Relaxed crystal structures

Ir6Ga2B (Fm-3m), relaxed in PBE:
{"group": "Fm-3m", "cell": {"a": 7.958}, "sites": [["Ir", "24e", 0.2586, 0, 0], ["Ga", "8c", 0.25, 0.25, 0.25], ["B", "4a", 0, 0, 0]]}

Ir6Ga2B (I4/m), relaxed in PBE:
{"group": "I4/m", "cell": {"a": 5.563, "c": 8.113}, "sites": [["Ir", "8h", 0.3138, 0.2031, 0], ["Ir", "4e", 0, 0, 0.2582], ["Ga", "4d", 0, 0.5, 0.25], ["B", "2a", 0, 0, 0]]}

Ta5Ga3 (I4/mcm), relaxed in PBE:
{"group": "I4/mcm", "cell": {"a": 6.751, "c": 11.892}, "sites": [["Ta", "4c", 0, 0, 0], ["Ta", "16l", 0.1618, 0.6618, 0.1559], ["Ga", "4a", 0, 0, 0.25], ["Ga", "8h", 0.3657, 0.8657, 0]]}

Ta5GaB2 (I4/mcm), relaxed in PBE:
{"group": "I4/mcm", "cell": {"a": 6.286, "c": 11.711}, "sites": [["Ta", "4c", 0, 0, 0], ["Ta", "16l", 0.1669, 0.6669, 0.1354], ["Ga", "4a", 0, 0, 0.25], ["B", "8h", 0.379, 0.879, 0]]}

Cr4GaB4 (Immm), relaxed in PBE:
{"group": "Immm", "cell": {"a": 2.923, "b": 18.86, "c": 2.948}, "sites": [["Cr", "4g", 0, 0.4121, 0], ["Cr", "4h", 0, 0.2073, 0.5], ["Ga", "2a", 0, 0, 0], ["B", "4g", 0, 0.1206, 0], ["B", "4h", 0, 0.3278, 0.5]]}

TiGa (P4/mmm), relaxed in PBE:
{"group": "P4/mmm", "cell": {"a": 2.817, "c": 3.969}, "sites": [["Ti", "1a", 0, 0, 0], ["Ga", "1d", 0.5, 0.5, 0.5]]}

Ti3GaB4 (P-6m2), relaxed in PBE:
{"group": "P-6m2", "cell": {"a": 3.035, "c": 10.729}, "sites": [["Ti", "1a", 0, 0, 0], ["Ti", "2g", 0, 0, 0.2947], ["B", "2h", "1/3", "2/3", 0.151], ["B", "2i", "2/3", "1/3", 0.152], ["Ga", "1d", "1/3", "2/3", 0.5]]}

V3GaB4 (P-6m2), relaxed in PBE:
{"group": "P-6m2", "cell": {"a": 2.985, "c": 10.028}, "sites": [["V", "1a", 0, 0, 0], ["V", "2g", 0, 0, 0.2934], ["B", "2h", "1/3", "2/3", 0.1532], ["B", "2i", "2/3", "1/3", 0.1539], ["Ga", "1d", "1/3", "2/3", 0.5]]}

V3Ga2B4 (P-3m1), relaxed in PBE:
{"group": "P-3m1", "cell": {"a": 2.984, "c": 12.413}, "sites": [["V", "1a", 0, 0, 0], ["V", "2c", 0, 0, 0.2363], ["B", "2d", "1/3", "2/3", 0.1241], ["B", "2d", "2/3", "1/3", 0.1243], ["Ga", "2d", "1/3", "2/3", 0.407]]}

V3Ga2B4 (P-6m2), relaxed in PBE:
{"group": "P-6m2", "cell": {"a": 2.986, "c": 12.544}, "sites": [["V", "1a", 0, 0, 0], ["V", "2g", 0, 0, 0.234], ["B", "2h", "1/3", "2/3", 0.1224], ["B", "2i", "2/3", "1/3", 0.1232], ["Ga", "2h", "1/3", "2/3", 0.4001]]}

V3GaB5 (P-6m2), relaxed in PBE:
{"group": "P-6m2", "cell": {"a": 2.991, "c": 21.619}, "sites": [["V", "2g", 0, 0, 0.0698], ["V", "2g", 0, 0, 0.2098], ["V", "2g", 0, 0, 0.3457], ["B", "1c", "1/3", "2/3", 0], ["B", "1e", "2/3", "1/3", 0], ["B", "2h", "1/3", "2/3", 0.1404], ["B", "2i", "2/3", "1/3", 0.1403], ["B", "2h", "1/3", "2/3", 0.2815], ["B", "2i", "2/3", "1/3", 0.2818], ["Ga", "2h", "1/3", "2/3", 0.442]]}

V2WGaB5 (P-6m2), relaxed in PBE:
{"group": "P-6m2", "cell": {"a": 3.008, "c": 21.946}, "sites": [["V", "2g", 0, 0, 0.0689], ["V", "2g", 0, 0, 0.2058], ["W", "2g", 0, 0, 0.3466], ["B", "1c", "1/3", "2/3", 0], ["B", "1e", "2/3", "1/3", 0], ["B", "2h", "1/3", "2/3", 0.1375], ["B", "2i", "2/3", "1/3", 0.1375], ["B", "2h", "1/3", "2/3", 0.2762], ["B", "2i", "2/3", "1/3", 0.2762], ["Ga", "2h", "1/3", "2/3", 0.4436]]}

Sc2Ir5GaB2 (P4/mbm), relaxed in PBE:
{"group": "P4/mbm", "cell": {"a": 9.41, "c": 3.065}, "sites": [["Sc", "4g", 0.324, 0.824, 0], ["Ga", "2a", 0, 0, 0], ["Ir", "8j", 0.2167, 0.0702, 0.5], ["Ir", "2c", 0, 0.5, 0.5], ["B", "4g", 0.1243, 0.6243, 0]]}
